Relaxed structures: CaP3

Films of CaP3 were cut with (100) or (110) faces. Each has the bulk's composition, and bare surfaces. The in-plane lattice was held at the bulk's, and all atoms relaxed.

CaP3 (C2/m), relaxed in r2SCAN:
{"group": "C2/m", "cell": {"a": 8.656, "b": 7.235, "c": 5.62, "beta": 112.94}, "sites": [["Ca", "4i", 0.1629, 0, 0.3601], ["P", "4i", 0.0038, 0.5, 0.802], ["P", "8j", 0.1413, 0.245, 0.8107]]}

CaP3 (C2/m), relaxed in PBEsol:
{"group": "C2/m", "cell": {"a": 8.609, "b": 7.107, "c": 5.442, "beta": 112.77}, "sites": [["Ca", "4i", 0.1629, 0, 0.3506], ["P", "4i", 0.0006, 0.5, 0.2078], ["P", "8j", 0.1396, 0.2388, 0.8076]]}

The (100) surface of CaP3 (C2/m), 7.9 Å film, relaxed in r2SCAN:
16
Lattice="5.6192 0 0 0 7.2352 0 0 0 19.555" pbc="T T F"
P 0.392 1.909 6.516
P 0.392 5.326 6.516
Ca 2.887 3.618 6.641
P 0.994 0 7.02
P 3.065 0 7.823
P 3.348 1.818 8.966
Ca 0.163 3.618 8.98
P 3.348 5.417 8.966
Ca 4.998 0 10.575
P 1.813 1.8 10.589
P 1.813 5.435 10.589
P 2.096 3.618 11.732
P 4.167 3.618 12.535
Ca 2.273 0 12.914
P 4.768 1.709 13.039
P 4.768 5.527 13.039

The (100) surface of CaP3 (C2/m), 7.9 Å film, relaxed in PBEsol:
16
Lattice="5.441 0 0 0 7.1072 0 0 0 19.555" pbc="T T F"
P 0.303 1.948 6.513
P 0.303 5.159 6.513
Ca 2.883 3.554 6.566
P 0.829 0 7.082
P 2.951 0 7.77
P 3.225 1.827 8.94
P 3.225 5.28 8.94
Ca 0.244 3.554 8.975
Ca 4.753 0 10.58
P 1.772 1.726 10.615
P 1.772 5.381 10.615
P 2.046 3.554 11.785
P 4.168 3.554 12.473
Ca 2.114 0 12.989
P 4.694 1.605 13.042
P 4.694 5.502 13.042

The (110) surface of CaP3 (C2/m), 10.6 Å film, relaxed in r2SCAN:
16
Lattice="5.6192 0.0172 0 -1.7034 5.3776 0 0 0 22.5389" pbc="T T F"
P 3.969 2.265 6.507
Ca 2.539 4.739 6.969
P 1.505 0.334 7.922
P 1.114 2.402 8.562
P 4.494 2.505 8.55
P 4.164 4.545 9.326
Ca 3.152 0.365 10.363
P 1.54 2.761 10.697
P 0.193 1.443 11.842
Ca 4.201 3.856 12.175
P 1.485 5.054 13.213
P 2.859 1.716 13.989
P 0.62 1.802 13.977
P 0.228 3.87 14.617
Ca 3.11 4.86 15.57
P 3.384 1.956 16.032

The (110) surface of CaP3 (C2/m), 10.6 Å film, relaxed in PBEsol:
16
Lattice="5.441 -0.0001 0 -1.6658 5.328 0 0 0 22.5389" pbc="T T F"
P 3.753 2.215 6.589
Ca 2.45 4.704 7.009
P 1.464 0.356 7.901
P 1.1 2.43 8.567
P 4.307 2.475 8.634
P 4.009 4.539 9.377
Ca 3.022 0.357 10.372
P 1.513 2.758 10.726
P 0.152 1.398 11.813
Ca 4.085 3.798 12.167
P 1.432 4.944 13.162
P 2.8 1.681 13.905
P 0.565 1.726 13.972
P 0.202 3.8 14.638
Ca 2.991 4.78 15.53
P 3.354 1.94 15.95
